Relaxed crystal structures

Fe3Si2 (C2/m), relaxed in r2SCAN:
{"group": "C2/m", "cell": {"a": 11.64, "b": 3.88, "c": 4.767, "beta": 105.6}, "sites": [["Fe", "2a", 0, 0, 0], ["Fe", "2c", 0, 0, 0.5], ["Fe", "4i", 0.2032, 0, 0.3066], ["Fe", "4i", 0.6039, 0, 0.8973], ["Si", "4i", 0.5982, 0, 0.3898], ["Si", "4i", 0.198, 0, 0.8017]]}

Fe2CoSi2 (C2/m), relaxed in r2SCAN:
{"group": "C2/m", "cell": {"a": 11.675, "b": 3.894, "c": 4.785, "beta": 105.9}, "sites": [["Fe", "2a", 0, 0, 0], ["Fe", "2c", 0, 0, 0.5], ["Co", "4i", 0.2036, 0, 0.3088], ["Fe", "4i", 0.6043, 0, 0.899], ["Si", "4i", 0.5969, 0, 0.3902], ["Si", "4i", 0.1971, 0, 0.8035]]}

Fe3Si2 (Pnma), relaxed in r2SCAN:
{"group": "Pnma", "cell": {"a": 6.636, "b": 4.862, "c": 7.643}, "sites": [["Fe", "8d", 0.2332, -0.0004, 0.1251], ["Fe", "4c", 0.9029, 0.25, 0.1362], ["Si", "4c", 0.5494, 0.25, 0.0804], ["Si", "4c", 0.5972, 0.25, 0.6375]]}

FeCo2Si2 (C2/m), relaxed in r2SCAN:
{"group": "C2/m", "cell": {"a": 11.733, "b": 3.906, "c": 4.816, "beta": 105.79}, "sites": [["Fe", "2a", 0, 0, 0], ["Fe", "2c", 0, 0, 0.5], ["Co", "4i", 0.2046, 0, 0.3065], ["Co", "4i", 0.6049, 0, 0.9027], ["Si", "4i", 0.5973, 0, 0.3903], ["Si", "4i", 0.1964, 0, 0.7994]]}

Fe3Co3Si4 (C2/m), relaxed in r2SCAN:
{"group": "C2/m", "cell": {"a": 11.716, "b": 3.906, "c": 4.791, "beta": 105.9}, "sites": [["Fe", "2a", 0, 0, 0], ["Co", "2c", 0, 0, 0.5], ["Co", "4i", 0.2039, 0, 0.3118], ["Fe", "4i", 0.6038, 0, 0.8961], ["Si", "4i", 0.598, 0, 0.3885], ["Si", "4i", 0.198, 0, 0.8061]]}

Fe2NiSi2 (C2/m), relaxed in r2SCAN:
{"group": "C2/m", "cell": {"a": 12.349, "b": 3.839, "c": 4.834, "beta": 108.86}, "sites": [["Fe", "2a", 0, 0, 0], ["Fe", "2c", 0, 0, 0.5], ["Fe", "4i", 0.2035, 0, 0.3005], ["Ni", "4i", 0.6114, 0, 0.8818], ["Si", "4i", 0.5967, 0, 0.3662], ["Si", "4i", 0.1977, 0, 0.7902]]}

Fe3Co5Si6 (P-1), relaxed in r2SCAN:
{"group": "P-1", "cell": {"a": 6.172, "b": 6.171, "c": 6.178, "alpha": 113.6, "beta": 113.64, "gamma": 113.5}, "sites": [["Fe", "1a", 0, 0, 0], ["Co", "1h", 0.5, 0.5, 0.5], ["Fe", "2i", 0.9263, 0.2157, 0.3648], ["Co", "2i", 0.3626, 0.9261, 0.2216], ["Co", "2i", 0.2246, 0.3708, 0.937], ["Si", "2i", 0.5657, 0.2797, 0.1402], ["Si", "2i", 0.1352, 0.5606, 0.2822], ["Si", "2i", 0.275, 0.1353, 0.5604]]}

Fe5Co7Si8 (P2/m), relaxed in r2SCAN:
{"group": "P2/m", "cell": {"a": 11.725, "b": 3.907, "c": 4.804, "beta": 105.89}, "sites": [["Fe", "1a", 0, 0, 0], ["Fe", "1c", 0, 0, 0.5], ["Fe", "1e", 0.5, 0.5, 0], ["Fe", "2m", 0.6048, 0, 0.8979], ["Co", "1h", 0.5, 0.5, 0.5], ["Co", "2m", 0.2034, 0, 0.3084], ["Co", "2n", 0.1039, 0.5, 0.9006], ["Co", "2n", 0.705, 0.5, 0.3104], ["Si", "2n", 0.0979, 0.5, 0.3905], ["Si", "2m", 0.1978, 0, 0.803], ["Si", "2m", 0.5974, 0, 0.3881], ["Si", "2n", 0.6965, 0.5, 0.8032]]}

Fe5Co7Si8 (Pm), relaxed in r2SCAN:
{"group": "Pm", "cell": {"a": 11.737, "b": 3.905, "c": 4.793, "beta": 105.78}, "sites": [["Fe", "1a", 0, 0, 0], ["Fe", "1b", 0.5011, 0.5, -0.0003], ["Fe", "1a", 0.7976, 0, 0.698], ["Fe", "1b", 0.705, 0.5, 0.3035], ["Fe", "1b", 0.2965, 0.5, 0.6932], ["Co", "1a", 0.2044, 0, 0.3008], ["Co", "1a", 0.0023, 0, 0.5027], ["Co", "1b", 0.501, 0.5, 0.4997], ["Co", "1a", 0.6018, 0, 0.8908], ["Co", "1a", 0.3999, 0, 0.1113], ["Co", "1b", 0.1024, 0.5, 0.8946], ["Co", "1b", 0.9014, 0.5, 0.1129], ["Si", "1a", 0.6034, 0, 0.3889], ["Si", "1a", 0.4007, 0, 0.6135], ["Si", "1b", 0.1016, 0.5, 0.3902], ["Si", "1b", 0.8988, 0.5, 0.6135], ["Si", "1a", 0.2005, 0, 0.8013], ["Si", "1a", 0.8015, 0, 0.1994], ["Si", "1b", 0.7006, 0.5, 0.8022], ["Si", "1b", 0.3033, 0.5, 0.1978]]}

Fe5Co7Si8 (P-1), relaxed in r2SCAN:
{"group": "P-1", "cell": {"a": 6.19, "b": 6.183, "c": 6.182, "alpha": 66.33, "beta": 78.61, "gamma": 89.82}, "sites": [["Fe", "2i", 0.8495, 0.2032, 0.2488], ["Fe", "2i", 0.209, 0.3932, 0.0009], ["Fe", "1f", 0.5, 0, 0.5], ["Co", "1a", 0, 0, 0], ["Co", "2i", 0.5997, 0.1989, -0.0087], ["Co", "2i", 0.1014, 0.2081, 0.5036], ["Co", "2i", 0.6993, 0.4044, 0.5071], ["Si", "2i", 0.0491, 0.5955, 0.2405], ["Si", "2i", 0.2451, -0.0001, 0.2579], ["Si", "2i", 0.4581, 0.3974, 0.2491], ["Si", "2i", 0.6497, 0.806, 0.249]]}
